Relaxed surfaces of MnTiO3 (R-3)

Miller indices refer to the conventional cell with roughly a = 5.2 Å, c = 14.3 Å. A slab's termination, or an adsorbate's site, needn't be the most stable one. Unless it was free, the lattice is the bulk crystal's, which may come from another functional.

A (0001) slab with OH added as an adsorbate (HMn4O13Ti4, net moment 1 μB), relaxed in r2SCAN+U with the first 6 atoms held:
22
Lattice="5.1433 0 0 -2.5716 4.4542 0 0 0 23.4887" pbc="T T F"
Mn 0 0.001 6.61
O 3.227 0.038 7.011
O 0.991 1.643 7.009
O 3.496 2.775 7.007
Ti -0.001 2.97 7.87
Ti 2.57 1.486 8.287
O -0.899 1.661 9.197
O 1.582 2.848 9.195
O -0.687 4.403 9.193
Mn 0 0.003 10.127
Mn 0.001 2.976 10.859
O 3.571 0.151 11.776
O 0.923 1.287 11.755
O 3.222 3.038 11.752
Ti 2.567 1.507 12.657
Ti 5.137 0.006 13.099
O 1.676 0.097 13.927
O 4.272 1.501 13.88
O 1.824 2.93 13.906
Mn 0.014 3.014 14.671
O 0.467 3.734 16.248
H 2.646 0.138 16.447

A (0001) slab with O added as an adsorbate (Mn4O13Ti4), relaxed in r2SCAN+U with the first 6 atoms held:
21
Lattice="5.1433 0 0 -2.5716 4.4542 0 0 0 23.4887" pbc="T T F"
Mn 0 0.001 6.61
O 3.227 0.038 7.011
O 0.991 1.643 7.009
O 3.496 2.775 7.007
Ti -0.001 2.97 7.87
Ti 2.57 1.486 8.287
O -0.896 1.657 9.197
O 1.583 2.846 9.202
O -0.69 4.41 9.193
Mn 0.002 0.008 10.161
Mn 0.023 2.963 10.839
O 3.258 3.056 11.718
O 3.56 0.11 11.773
O 0.852 1.287 11.858
Ti 2.612 1.556 12.556
Ti 5.082 0.017 13.2
O 3.97 1.382 13.905
O 1.857 2.89 13.867
O -0.772 4.415 13.967
Mn 0.108 2.639 14.669
O 0.842 0.471 14.937

A (0001) slab with O2H added as an adsorbate (HMn4O14Ti4, net moment 1 μB), relaxed in r2SCAN+U with the first 6 atoms held:
23
Lattice="5.1433 0 0 -2.5716 4.4542 0 0 0 23.4887" pbc="T T F"
Mn 0 0.001 6.61
O 3.227 0.038 7.011
O 0.991 1.643 7.009
O 3.496 2.775 7.007
Ti -0.001 2.97 7.87
Ti 2.57 1.486 8.287
O -0.898 1.661 9.195
O 1.582 2.847 9.197
O -0.686 4.404 9.194
Mn 0 0.002 10.127
Mn 0.006 2.97 10.856
O 3.593 0.144 11.772
O 0.924 1.282 11.76
O 3.232 3.009 11.75
Ti 2.556 1.489 12.664
Ti 2.558 4.416 13.091
O 1.714 0.021 13.889
O 4.236 1.427 13.926
O 1.829 2.922 13.905
Mn -0.072 2.926 14.709
O 0.218 2.27 16.436
O 0.535 3.674 16.557
H -0.264 4.053 16.966

A (0001) slab with O2H added as an adsorbate (HMn4O14Ti4, net moment 1 μB), relaxed in r2SCAN+U with the first 6 atoms held:
23
Lattice="5.1433 0 0 -2.5716 4.4542 0 0 0 23.4887" pbc="T T F"
Mn 0 0.001 6.61
O 3.227 0.038 7.011
O 0.991 1.643 7.009
O 3.496 2.775 7.007
Ti -0.001 2.97 7.87
Ti 2.57 1.486 8.287
O -0.899 1.661 9.196
O 1.581 2.848 9.196
O -0.687 4.404 9.194
Mn -0.001 0.003 10.127
Mn 0.001 2.974 10.86
O 3.223 3.026 11.749
O 3.577 0.144 11.779
O 0.918 1.286 11.764
Ti 2.56 1.508 12.66
Ti 2.548 4.446 13.099
O 1.687 0.068 13.921
O 4.241 1.466 13.902
O 1.843 2.927 13.917
Mn -0.065 2.995 14.702
O 0.483 3.769 16.298
H 1.625 2.235 16.399
O 0.669 2.365 16.543
